Relaxed surfaces of BrBa2Gd2Co6B6 (I4/mmm)

Miller indices refer to the conventional cell with roughly a = 3.6 Å, c = 39.4 Å. A slab's termination, or an adsorbate's site, needn't be the most stable one. Unless it was free, the lattice is the bulk crystal's, which may come from another functional.

A (001) slab (24 B, 8 Ba, 4 Br, 24 Co and 8 Gd atoms), relaxed in r2SCAN:
68
Lattice="5.073 0 0 0 5.073 0 0 0 55.1769" pbc="T T F"
Br 2.537 0 8.121
Ba 0 0 10.269
Ba 2.537 2.537 10.269
B 2.537 0 12.235
B 0 2.537 12.155
Co 1.265 1.271 13.012
Co 3.808 1.271 13.012
Co 1.265 3.802 13.012
Co 3.808 3.802 13.012
B 0 0 13.858
B 2.537 2.537 13.858
Gd 2.537 0 15.365
Gd 0 2.537 15.358
B 0 0 16.868
B 2.537 2.537 16.868
Co 1.268 1.268 17.735
Co 3.805 1.268 17.735
Co 1.268 3.805 17.735
Co 3.805 3.805 17.735
B 2.537 0 18.605
B 0 2.537 18.601
Gd 0 0 20.108
Gd 2.537 2.537 20.108
B 2.537 0 21.607
B 0 2.537 21.613
Co 1.269 1.268 22.457
Co 3.804 1.268 22.457
Co 1.269 3.805 22.457
Co 3.804 3.805 22.457
B 0 0 23.281
B 2.537 2.537 23.281
Ba 2.537 0 25.189
Ba 0 2.537 25.188
Br 0 0 27.589
Br 2.537 2.537 27.589
Ba 2.537 0 29.989
Ba 0 2.537 29.989
B 0 0 31.897
B 2.537 2.537 31.897
Co 1.268 1.269 32.72
Co 3.805 1.269 32.72
Co 1.268 3.804 32.72
Co 3.805 3.804 32.72
B 2.537 0 33.564
B 0 2.537 33.57
Gd 0 0 35.07
Gd 2.537 2.537 35.07
B 2.537 0 36.576
B 0 2.537 36.572
Co 1.268 1.268 37.442
Co 3.805 1.268 37.442
Co 1.268 3.805 37.442
Co 3.805 3.805 37.442
B 0 0 38.309
B 2.537 2.537 38.309
Gd 2.537 0 39.819
Gd 0 2.537 39.812
B 0 0 41.319
B 2.537 2.537 41.319
Co 1.271 1.265 42.165
Co 3.802 1.265 42.165
Co 1.271 3.808 42.165
Co 3.802 3.808 42.165
B 0 2.537 42.944
B 2.537 0 43.021
Ba 0 0 44.908
Ba 2.537 2.537 44.908
Br 0 2.537 47.057

A (112) slab (60 B, 20 Ba, 10 Br, 60 Co and 20 Gd atoms), relaxed in r2SCAN:
170
Lattice="5.073 0 0 0 39.7023 0 0 0 28.1567" pbc="T T F"
Ba 0 15.44 6.761
Ba 0 35.291 6.761
Gd 2.537 12.328 8.044
Gd 2.537 32.179 8.044
B 0 11.496 8.338
B 2.537 15.11 8.317
B 0 31.347 8.338
B 2.537 34.961 8.317
Br 2.537 0.531 8.431
Ba 0 2.838 8.371
Co 1.278 5.487 8.425
Co 3.795 5.487 8.425
Br 2.537 20.382 8.431
Ba 0 22.689 8.371
Co 1.278 25.338 8.425
Co 3.795 25.338 8.425
B 0 13.183 8.559
B 0 33.034 8.559
Co 1.21 10.142 9.208
Co 3.863 10.142 9.208
Co 1.21 29.993 9.208
Co 3.863 29.993 9.208
B 2.537 4.533 9.526
B 2.537 24.384 9.526
Co 1.264 14.42 9.552
Co 3.809 14.42 9.552
Co 1.264 34.271 9.552
Co 3.809 34.271 9.552
B 0 5.837 9.844
B 0 25.689 9.844
Gd 2.537 7.479 9.88
Gd 2.537 27.33 9.88
B 0 8.986 10.237
B 0 28.837 10.237
Ba 2.537 17.296 10.355
Ba 2.537 37.147 10.355
B 2.537 10.658 10.522
B 2.537 30.51 10.522
B 2.537 13.605 10.842
B 2.537 33.457 10.842
Gd 0 12.1 10.893
B 0 15.21 10.87
Gd 0 31.951 10.893
B 0 35.061 10.87
Co 1.265 4.867 10.971
Co 3.808 4.867 10.971
Co 1.265 24.718 10.971
Co 3.809 24.718 10.971
Br 0 19.473 11.272
Br 0 39.324 11.272
Ba 2.537 1.949 11.551
Co 1.27 9.57 11.613
Co 3.804 9.57 11.613
Ba 2.537 21.8 11.551
Co 1.269 29.421 11.614
Co 3.804 29.421 11.614
B 0 3.852 12.078
Co 1.271 14.407 12.138
Co 3.802 14.407 12.138
B 0 23.703 12.078
Co 1.271 34.258 12.138
Co 3.802 34.258 12.138
B 2.537 5.5 12.34
B 2.537 25.351 12.34
Gd 0 7.032 12.538
Gd 0 26.883 12.538
B 2.537 8.537 12.735
B 2.537 28.389 12.735
B 0 10.28 12.974
B 0 30.131 12.974
Gd 2.537 11.864 13.198
Gd 2.537 31.716 13.198
B 0 13.475 13.346
B 0 33.326 13.346
Co 1.275 4.442 13.463
Co 3.798 4.442 13.463
B 2.537 15.035 13.507
Co 1.275 24.293 13.463
Co 3.798 24.293 13.463
B 2.537 34.886 13.507
Ba 0 16.951 13.612
Ba 0 36.802 13.612
Co 1.277 9.277 14.078
Co 3.796 9.277 14.078
Br 2.537 19.203 14.078
Co 1.277 29.129 14.078
Co 3.796 29.129 14.078
Br 2.537 39.054 14.078
Ba 0 1.604 14.545
Ba 0 21.455 14.545
B 2.537 3.52 14.65
B 2.537 23.371 14.65
Co 1.275 14.113 14.694
Co 3.798 14.113 14.694
Co 1.275 33.964 14.694
Co 3.798 33.964 14.694
B 0 5.079 14.811
B 0 24.931 14.811
Gd 2.537 6.69 14.959
Gd 2.537 26.541 14.959
B 0 8.275 15.182
B 0 28.126 15.182
B 2.537 10.017 15.422
B 2.537 29.868 15.422
Gd 0 11.523 15.619
Gd 0 31.374 15.619
B 2.537 13.055 15.817
B 2.537 32.906 15.817
Co 1.271 4.148 16.019
Co 3.802 4.148 16.019
Co 1.271 23.999 16.019
Co 3.802 23.999 16.019
B 0 14.703 16.079
B 0 34.554 16.079
Co 1.27 8.985 16.543
Co 3.804 8.985 16.543
Co 1.269 28.836 16.543
Co 3.804 28.836 16.543
Ba 2.537 16.606 16.606
Ba 2.537 36.457 16.606
Br 0 18.933 16.884
Br 0 38.785 16.884
Co 1.265 13.688 17.186
Co 3.808 13.688 17.186
Co 1.265 33.539 17.186
Co 3.809 33.539 17.186
B 0 3.345 17.287
B 2.537 4.949 17.315
Gd 0 6.455 17.264
B 0 23.196 17.287
B 2.537 24.8 17.315
Gd 0 26.306 17.264
B 2.537 7.896 17.634
B 2.537 27.747 17.634
Ba 2.537 1.259 17.802
Ba 2.537 21.11 17.802
B 0 9.569 17.919
B 0 29.42 17.919
Gd 2.537 11.076 18.277
B 0 12.717 18.313
Gd 2.537 30.927 18.277
B 0 32.568 18.313
Co 1.264 4.135 18.605
Co 3.809 4.135 18.605
B 2.537 14.022 18.631
Co 1.264 23.986 18.605
Co 3.809 23.986 18.605
B 2.537 33.873 18.631
Co 1.21 8.413 18.948
Co 3.863 8.413 18.948
Co 1.21 28.264 18.948
Co 3.863 28.264 18.948
B 0 5.372 19.597
B 0 25.223 19.598
Co 1.278 13.068 19.732
Co 3.795 13.068 19.732
Br 2.537 18.024 19.726
Co 1.278 32.919 19.732
Co 3.795 32.919 19.732
Br 2.537 37.875 19.726
B 2.537 3.444 19.84
B 0 7.058 19.819
Ba 0 15.717 19.785
B 2.537 23.296 19.84
B 0 26.91 19.819
Ba 0 35.568 19.785
Gd 2.537 6.226 20.113
Gd 2.537 26.078 20.112
Ba 0 3.115 21.395
Ba 0 22.966 21.395

A (110) slab (60 B, 20 Ba, 10 Br, 60 Co and 20 Gd atoms), relaxed in r2SCAN with the first 46 atoms held:
170
Lattice="5.073 0 0 0 39.3769 0 0 0 28.4826" pbc="T T F"
Co 1.268 5.126 12.973
Co 3.805 5.126 12.973
Co 1.268 9.844 12.973
Co 3.805 9.844 12.973
Co 1.268 14.563 12.973
Co 3.805 14.563 12.973
Co 1.268 24.814 12.973
Co 3.805 24.814 12.973
Co 1.268 29.533 12.973
Co 3.805 29.533 12.973
Co 1.268 34.251 12.973
Co 3.805 34.251 12.973
Br 2.537 0 14.241
Ba 0 2.397 14.241
B 2.537 4.305 14.241
B 0 5.972 14.241
Gd 2.537 7.475 14.241
B 0 8.976 14.241
B 2.537 10.713 14.241
Gd 0 12.214 14.241
B 2.537 13.716 14.241
B 0 15.383 14.241
Ba 2.537 17.292 14.241
Br 0 19.688 14.241
Ba 2.537 22.085 14.241
B 0 23.993 14.241
B 2.537 25.661 14.241
Gd 0 27.163 14.241
B 2.537 28.664 14.241
B 0 30.401 14.241
Gd 2.537 31.902 14.241
B 0 33.405 14.241
B 2.537 35.072 14.241
Ba 0 36.98 14.241
Co 1.268 5.126 15.51
Co 3.805 5.126 15.51
Co 1.268 9.844 15.51
Co 3.805 9.844 15.51
Co 1.268 14.563 15.51
Co 3.805 14.563 15.51
Co 1.268 24.814 15.51
Co 3.805 24.814 15.51
Co 1.268 29.533 15.51
Co 3.805 29.533 15.51
Co 1.268 34.251 15.51
Co 3.805 34.251 15.51
Ba 0 4.766 7.474
Ba 2.537 24.455 7.474
Co 1.31 13.796 7.875
Co 3.763 13.796 7.875
Ba 2.537 16.461 7.919
Co 1.226 33.485 7.875
Co 3.847 33.485 7.875
Ba 0 36.15 7.919
Br 0 18.654 8.244
Br 2.537 38.343 8.244
Gd 0 11.792 9.026
B 0 14.686 8.989
Gd 2.537 31.48 9.026
B 2.537 34.375 8.989
B 2.537 4.887 9.076
Gd 2.537 7.71 9.084
B 0 24.575 9.077
Gd 0 27.399 9.084
B 2.537 12.913 9.273
B 0 32.602 9.273
B 0 6.837 9.493
B 0 8.55 9.536
B 2.537 26.526 9.493
B 2.537 28.238 9.536
B 2.537 11.042 9.559
B 0 30.731 9.559
Co 1.257 5.442 10.365
Co 3.816 5.442 10.365
Co 1.287 14.264 10.39
Co 3.786 14.264 10.39
Co 1.28 25.131 10.365
Co 3.793 25.131 10.365
Co 1.25 33.953 10.39
Co 3.823 33.953 10.39
Co 1.277 9.822 10.468
Co 3.796 9.822 10.468
Co 1.259 29.51 10.468
Co 3.814 29.51 10.468
Ba 2.537 2.506 10.982
Ba 0 22.194 10.982
Ba 0 17.167 11.207
Ba 2.537 36.856 11.207
Br 0 0.067 11.388
Br 2.537 19.755 11.388
B 0 4.502 11.599
B 2.537 15.206 11.582
B 2.537 24.191 11.599
B 0 34.894 11.582
B 2.537 6.039 11.746
B 2.537 8.957 11.733
B 0 10.677 11.714
B 0 13.688 11.731
B 0 25.728 11.746
B 0 28.645 11.733
B 2.537 30.366 11.714
B 2.537 33.376 11.731
Gd 2.537 12.193 11.873
Gd 0 31.882 11.873
Gd 0 7.503 11.95
Gd 2.537 27.192 11.95
Gd 2.537 12.162 16.548
Gd 0 31.851 16.548
B 0 10.732 16.741
B 0 13.664 16.733
B 2.537 30.421 16.741
B 2.537 33.352 16.733
B 0 4.326 16.796
B 2.537 6.013 16.762
Gd 0 7.515 16.755
B 2.537 8.983 16.787
B 2.537 15.274 16.833
B 2.537 24.015 16.796
B 0 25.701 16.763
Gd 2.537 27.203 16.755
B 0 28.671 16.787
B 0 34.963 16.833
Br 2.537 19.623 17.004
Br 0 39.311 17.004
Ba 2.537 2.348 17.104
Ba 0 22.036 17.104
Ba 0 17.337 17.543
Ba 2.537 37.025 17.543
Co 1.267 5.182 18.034
Co 3.806 5.182 18.034
Co 1.287 9.932 18.006
Co 3.786 9.932 18.006
Co 1.27 24.87 18.034
Co 3.804 24.87 18.034
Co 1.249 29.62 18.006
Co 3.824 29.62 18.006
Co 1.285 14.362 18.089
Co 3.788 14.362 18.089
Co 1.252 34.05 18.09
Co 3.821 34.05 18.09
B 2.537 13.026 18.901
B 0 32.714 18.901
B 2.537 11.233 19.144
B 0 30.921 19.144
B 0 5.966 19.284
B 0 9.266 19.313
Gd 0 12.199 19.332
B 2.537 25.654 19.284
B 2.537 28.954 19.313
Gd 2.537 31.887 19.332
B 2.537 4.652 19.422
Gd 2.537 7.625 19.437
B 0 14.985 19.368
B 0 24.34 19.423
Gd 0 27.313 19.438
B 2.537 34.673 19.368
Br 2.537 0.561 19.965
Br 0 20.249 19.966
Ba 0 2.823 20.368
Ba 2.537 22.511 20.368
Co 1.324 10.154 20.466
Co 3.749 10.154 20.466
Co 1.212 29.842 20.466
Co 3.861 29.842 20.466
Co 1.283 5.463 20.639
Co 3.79 5.463 20.639
Co 1.254 25.15 20.64
Co 3.819 25.15 20.64
Ba 2.537 14.945 21.039
Ba 0 34.632 21.04

A (105) slab (48 B, 16 Ba, 8 Br, 48 Co and 16 Gd atoms), relaxed in r2SCAN with the first 48 atoms held:
136
Lattice="3.5872 0 0 0 43.2693 0 0 0 28.5534" pbc="T T F"
Ba 0 3.668 12.006
Ba 1.794 25.303 12.006
Co 0 16.97 12.152
Co 1.794 38.605 12.152
Gd 1.794 9.033 12.478
Gd 0 30.667 12.478
Br 1.794 0.743 12.644
Br 0 22.378 12.644
Gd 0 14.089 12.811
Gd 1.794 35.724 12.811
Co 1.794 6.152 13.137
Co 0 27.786 13.137
Ba 1.794 19.453 13.283
Ba 0 41.088 13.283
B 0 6.922 13.488
Co 0 11.189 13.461
B 1.794 28.557 13.488
Co 1.794 32.824 13.461
B 1.794 11.98 13.821
Co 1.794 16.227 13.784
B 0 33.614 13.821
Co 0 37.861 13.784
B 0 16.973 14.124
B 1.794 38.608 14.124
B 1.794 4.661 14.429
B 0 26.296 14.429
B 0 9.655 14.733
B 1.794 31.29 14.733
Co 0 5.408 14.769
Co 1.794 27.043 14.769
Co 1.794 10.446 15.093
B 1.794 14.713 15.066
Co 0 32.08 15.093
B 0 36.347 15.066
Ba 0 2.181 15.27
Ba 1.794 23.816 15.27
Co 0 15.483 15.416
Co 1.794 37.118 15.416
Gd 1.794 7.546 15.743
Gd 0 29.18 15.743
Br 0 20.891 15.909
Br 1.794 42.526 15.909
Gd 0 12.602 16.075
Gd 1.794 34.237 16.075
Co 1.794 4.665 16.401
Co 0 26.299 16.401
Ba 1.794 17.966 16.548
Ba 0 39.601 16.548
B 1.794 7.948 7.998
B 0 29.583 7.998
Co 0 8.385 8.394
B 0 12.863 8.366
Co 1.794 30.02 8.394
B 1.794 34.498 8.366
Ba 0 5.398 8.507
Ba 1.794 27.033 8.507
B 1.794 17.889 8.643
B 0 39.523 8.643
Co 1.794 13.376 8.729
Co 0 35.01 8.729
Co 0 18.421 8.996
Co 1.794 40.056 8.996
Br 1.794 2.456 9.105
Gd 1.794 10.573 9.114
Br 0 24.091 9.105
Gd 0 32.208 9.114
Ba 1.794 20.918 9.364
Ba 0 42.552 9.364
Gd 0 15.599 9.452
Gd 1.794 37.234 9.452
Co 1.794 7.71 9.951
Co 0 29.344 9.951
B 0 8.454 10.311
Co 0 12.711 10.294
B 1.794 30.088 10.311
Co 1.794 34.345 10.294
B 1.794 13.482 10.648
Co 1.794 17.755 10.579
B 0 35.117 10.648
Co 0 39.39 10.579
B 0 18.461 10.892
B 1.794 40.096 10.892
B 1.794 6.156 11.151
B 0 27.791 11.151
Co 0 6.885 11.516
B 0 11.12 11.475
Co 1.794 28.52 11.516
B 1.794 32.754 11.475
B 1.794 16.196 11.799
B 0 37.83 11.799
Co 1.794 11.912 11.851
Co 0 33.546 11.851
Co 0 9.723 16.703
Co 1.794 31.358 16.703
B 0 5.439 16.754
B 1.794 27.074 16.754
Co 1.794 14.749 17.037
Co 0 36.384 17.037
B 1.794 10.515 17.079
B 0 32.15 17.079
B 0 15.478 17.402
B 1.794 37.113 17.402
B 1.794 3.173 17.661
B 0 24.808 17.661
B 0 8.152 17.905
B 1.794 29.787 17.905
Co 0 3.88 17.974
Co 1.794 25.514 17.974
B 1.794 13.181 18.242
B 0 34.816 18.242
Co 1.794 8.924 18.259
Co 0 30.559 18.259
Co 0 13.925 18.603
Co 1.794 35.56 18.603
Gd 1.794 6.035 19.102
Gd 0 27.67 19.102
Ba 0 0.717 19.19
Ba 1.794 22.352 19.19
Gd 0 11.061 19.439
Br 0 19.178 19.449
Gd 1.794 32.696 19.439
Br 1.794 40.813 19.449
Co 1.794 3.213 19.557
Co 0 24.848 19.557
Co 0 8.259 19.824
Co 1.794 29.894 19.824
B 0 3.746 19.911
B 1.794 25.381 19.911
Ba 1.794 16.236 20.046
Ba 0 37.871 20.046
B 1.794 8.771 20.188
Co 1.794 13.249 20.16
B 0 30.406 20.188
Co 0 34.884 20.16
B 0 13.686 20.556
B 1.794 35.321 20.556

A (118) slab (60 B, 20 Ba, 10 Br, 60 Co and 20 Gd atoms), relaxed in r2SCAN with the first 70 atoms held:
170
Lattice="5.073 0 0 0 44.298 0 0 0 28.3663" pbc="T T F"
Br 0 5.81 11.928
Br 2.537 27.959 11.928
B 2.537 0.821 12.211
B 0 22.97 12.211
B 0 17.656 12.326
B 2.537 39.805 12.326
B 0 12.28 12.409
B 2.537 34.429 12.409
Ba 2.537 7.94 13.026
Gd 2.537 18.99 13.014
Co 1.268 21.659 12.962
Co 3.805 21.659 12.962
Ba 0 30.089 13.026
Gd 0 41.139 13.014
Co 1.268 43.808 12.962
Co 3.805 43.808 12.962
Ba 0 2.517 13.085
Co 1.268 10.947 13.149
Co 3.805 10.947 13.149
Gd 2.537 13.616 13.098
Co 1.268 16.303 13.056
Co 3.805 16.303 13.056
Ba 2.537 24.666 13.085
Co 1.268 33.096 13.149
Co 3.805 33.096 13.149
Gd 0 35.765 13.098
Co 1.268 38.452 13.056
Co 3.805 38.452 13.056
B 0 20.326 13.702
B 2.537 42.475 13.702
B 0 14.95 13.785
B 2.537 37.099 13.785
B 0 9.636 13.9
B 2.537 31.785 13.9
Br 2.537 4.648 14.183
Br 0 26.797 14.183
B 2.537 21.808 14.466
B 0 43.957 14.466
B 2.537 16.494 14.581
B 0 38.643 14.581
B 2.537 11.119 14.664
B 0 33.268 14.664
Co 1.268 20.497 15.217
Co 3.805 20.497 15.217
Co 1.268 42.646 15.217
Co 3.805 42.646 15.217
Ba 2.537 1.355 15.34
Ba 0 6.778 15.281
Co 1.268 15.141 15.31
Co 3.805 15.141 15.31
Gd 0 17.829 15.269
Ba 0 23.504 15.34
Ba 2.537 28.927 15.281
Co 1.268 37.29 15.31
Co 3.805 37.29 15.31
Gd 2.537 39.978 15.269
Co 1.268 9.785 15.404
Co 3.805 9.785 15.404
Gd 0 12.454 15.352
Co 1.268 31.934 15.404
Co 3.805 31.934 15.404
Gd 2.537 34.603 15.352
B 2.537 13.788 16.04
B 2.537 19.164 15.957
B 0 35.937 16.04
B 0 41.313 15.957
B 2.537 8.475 16.155
B 0 30.624 16.155
Br 0 3.486 16.438
Br 2.537 25.635 16.438
Ba 2.537 11.469 7.624
Ba 0 33.658 7.603
Gd 2.537 16.079 8.433
B 0 15.194 8.474
B 2.537 37.382 8.474
Br 2.537 8.129 8.61
Co 1.207 18.466 8.582
Co 3.866 18.466 8.582
Br 0 30.312 8.575
Gd 0 38.291 8.575
Co 1.185 13.662 8.834
Co 3.888 13.662 8.834
Co 1.341 35.833 8.834
Co 3.732 35.833 8.834
B 0 16.894 9.182
B 0 12.216 9.366
B 2.537 34.4 9.366
B 2.537 38.877 9.384
Ba 2.537 3.44 9.826
Ba 0 25.637 9.777
B 2.537 18.669 10.006
B 0 1.841 10.092
B 2.537 24.054 10.092
B 2.537 13.495 10.186
B 0 35.728 10.223
B 0 40.836 10.315
Ba 0 9.233 10.425
Ba 2.537 31.413 10.405
Gd 0 20.219 10.546
Gd 2.537 42.274 10.69
Co 1.256 0.658 10.78
Co 3.817 0.658 10.78
Co 1.256 17.432 10.814
Co 3.817 17.432 10.814
Co 1.285 22.871 10.792
Co 3.788 22.871 10.792
Co 1.285 39.565 10.781
Co 3.789 39.565 10.781
Co 1.269 12.14 10.883
Co 3.804 12.14 10.883
Co 1.262 34.296 10.88
Co 3.811 34.296 10.88
Gd 0 14.792 11.011
Gd 2.537 36.855 11.059
B 0 43.63 11.45
B 2.537 21.565 11.47
B 0 38.214 11.544
B 2.537 16.163 11.564
B 2.537 10.881 11.67
B 0 33.032 11.667
B 0 20.561 16.699
B 2.537 42.713 16.696
B 0 15.379 16.822
B 2.537 37.431 16.803
B 0 9.964 16.916
B 2.537 32.029 16.897
Gd 2.537 16.738 17.307
Gd 0 38.802 17.355
Co 1.262 19.297 17.486
Co 3.811 19.297 17.486
Co 1.269 41.454 17.483
Co 3.804 41.454 17.483
Co 1.256 8.637 17.586
Co 3.817 8.637 17.586
Co 1.285 14.028 17.585
Co 3.789 14.028 17.585
Co 1.285 30.722 17.574
Co 3.788 30.722 17.574
Co 1.256 36.162 17.552
Co 3.817 36.162 17.552
Gd 2.537 11.319 17.677
Gd 0 33.375 17.82
Ba 0 0.063 17.94
Ba 2.537 22.18 17.961
B 0 12.757 18.051
B 0 17.866 18.143
B 2.537 40.099 18.18
B 0 7.455 18.274
B 2.537 29.539 18.274
B 2.537 34.925 18.361
Ba 2.537 5.855 18.54
Ba 0 27.956 18.588
B 2.537 14.716 18.982
B 2.537 19.193 19.001
B 0 41.378 19
B 0 36.7 19.184
Co 1.341 17.761 19.533
Co 3.732 17.761 19.533
Co 1.185 39.932 19.533
Co 3.888 39.932 19.533
Br 2.537 1.17 19.754
Gd 0 15.302 19.791
Br 0 23.282 19.791
Co 1.207 35.128 19.785
Co 3.866 35.128 19.785
B 2.537 16.211 19.892
Gd 2.537 37.515 19.933
B 0 38.401 19.893
Ba 2.537 42.126 20.742
Ba 0 19.936 20.763

A (116) slab (60 B, 20 Ba, 10 Br, 60 Co and 20 Gd atoms), relaxed in r2SCAN with the first 68 atoms held:
170
Lattice="5.073 0 0 0 42.2156 0 0 0 28.0555" pbc="T T F"
Ba 2.537 0.508 11.981
B 2.537 7.673 12.031
B 0 14.565 11.975
Ba 2.537 21.615 11.981
B 2.537 28.781 12.031
B 0 35.672 11.975
Co 1.268 18.613 12.18
Co 3.805 18.613 12.18
Co 1.268 39.721 12.18
Co 3.805 39.721 12.18
Gd 2.537 15.965 12.516
Gd 2.537 37.072 12.516
B 0 9.228 12.632
B 0 30.336 12.632
Br 0 2.743 12.845
Co 1.268 13.297 12.845
Co 3.805 13.297 12.845
Br 0 23.851 12.845
Co 1.268 34.405 12.845
Co 3.805 34.405 12.845
B 0 17.366 13.058
B 0 38.474 13.058
Gd 2.537 10.63 13.174
Gd 2.537 31.738 13.174
Co 1.268 7.982 13.51
Co 3.805 7.982 13.51
Co 1.268 29.089 13.51
Co 3.805 29.089 13.51
Ba 2.537 4.979 13.709
B 0 12.03 13.715
B 2.537 18.921 13.659
Ba 2.537 26.087 13.709
B 0 33.138 13.715
B 2.537 40.029 13.659
B 2.537 13.65 14.341
Ba 0 20.701 14.347
B 2.537 34.758 14.341
Ba 0 41.809 14.347
B 0 6.759 14.397
B 0 27.867 14.397
Co 1.268 17.698 14.546
Co 3.805 17.698 14.546
Co 1.268 38.806 14.546
Co 3.805 38.806 14.546
Gd 0 15.05 14.882
Gd 0 36.158 14.882
B 2.537 8.314 14.998
B 2.537 29.422 14.998
Br 2.537 1.829 15.211
Co 1.268 12.383 15.211
Co 3.805 12.383 15.211
Br 2.537 22.937 15.211
Co 1.268 33.491 15.211
Co 3.805 33.491 15.211
B 2.537 16.452 15.424
B 2.537 37.559 15.424
Gd 0 9.715 15.539
Gd 0 30.823 15.539
Co 1.268 7.067 15.876
Co 3.805 7.067 15.876
Co 1.268 28.175 15.876
Co 3.805 28.175 15.876
B 0 18.007 16.025
B 0 39.115 16.025
Ba 0 4.065 16.075
B 2.537 11.115 16.081
Ba 0 25.172 16.075
B 2.537 32.223 16.081
Br 0 5.775 7.484
Br 0 26.883 7.484
Ba 2.537 7.962 7.724
Ba 2.537 29.07 7.724
B 0 11.739 8.404
Gd 2.537 12.66 8.402
B 0 32.847 8.404
Gd 2.537 33.768 8.402
Ba 0 1.168 8.687
Ba 0 22.276 8.687
Co 1.202 10.245 8.936
Co 3.871 10.245 8.936
Co 1.202 31.353 8.936
Co 3.871 31.353 8.936
B 2.537 20.609 9.077
B 2.537 41.717 9.077
B 0 13.326 9.15
B 0 34.434 9.15
B 0 8.916 9.632
B 0 30.024 9.632
B 2.537 15.366 9.859
Co 1.272 19.525 9.885
Co 3.801 19.525 9.885
B 2.537 36.474 9.859
Co 1.272 40.633 9.885
Co 3.801 40.633 9.885
Br 2.537 3.513 10.06
Gd 0 16.842 10.088
Br 2.537 24.621 10.06
Gd 0 37.95 10.088
B 2.537 10.242 10.326
B 2.537 31.35 10.326
Co 1.251 14.158 10.465
Co 3.822 14.158 10.465
Co 1.251 35.266 10.465
Co 3.822 35.266 10.465
B 2.537 18.285 10.695
B 2.537 39.393 10.695
Ba 0 5.954 10.776
Ba 0 27.062 10.776
Gd 0 11.478 11.028
Gd 0 32.585 11.028
Co 1.278 8.896 11.126
Co 3.795 8.896 11.126
Co 1.278 30.004 11.126
Co 3.795 30.004 11.126
B 0 19.855 11.294
B 0 40.963 11.293
B 2.537 12.909 11.375
B 2.537 34.017 11.375
B 2.537 5.845 16.749
B 0 12.728 16.679
B 2.537 26.953 16.749
B 0 33.836 16.679
Co 1.263 16.779 16.92
Co 3.811 16.779 16.92
Co 1.263 37.887 16.92
Co 3.811 37.887 16.92
Gd 2.537 14.121 17.071
Ba 2.537 19.706 17.104
Gd 2.537 35.228 17.071
Ba 2.537 40.814 17.104
B 0 7.373 17.315
B 0 28.481 17.315
Co 1.274 11.52 17.577
Co 3.799 11.52 17.577
Co 1.274 32.628 17.577
Co 3.799 32.628 17.577
B 0 15.483 17.742
B 0 36.591 17.742
Gd 2.537 8.852 17.839
Gd 2.537 29.96 17.839
Co 1.264 6.183 18.183
Co 3.81 6.183 18.183
Co 1.263 27.291 18.183
Co 3.81 27.291 18.183
B 0 10.281 18.422
B 2.537 16.855 18.427
B 0 31.389 18.422
B 2.537 37.963 18.427
Br 0 20.904 18.827
Br 0 42.012 18.827
B 2.537 12.213 19.136
Co 1.352 15.472 19.117
Co 3.721 15.472 19.117
B 2.537 33.321 19.136
Co 1.352 36.58 19.117
Co 3.721 36.58 19.117
B 0 5.464 19.278
B 0 26.572 19.278
B 2.537 13.983 19.645
B 2.537 35.091 19.645
Co 1.363 10.573 19.829
Co 3.71 10.573 19.829
Gd 0 13.152 19.768
Co 1.363 31.681 19.829
Co 3.71 31.681 19.829
Gd 0 34.26 19.768
Ba 0 17.783 20.101
Ba 0 38.891 20.101
Ba 2.537 6.824 20.805
Ba 2.537 27.932 20.805
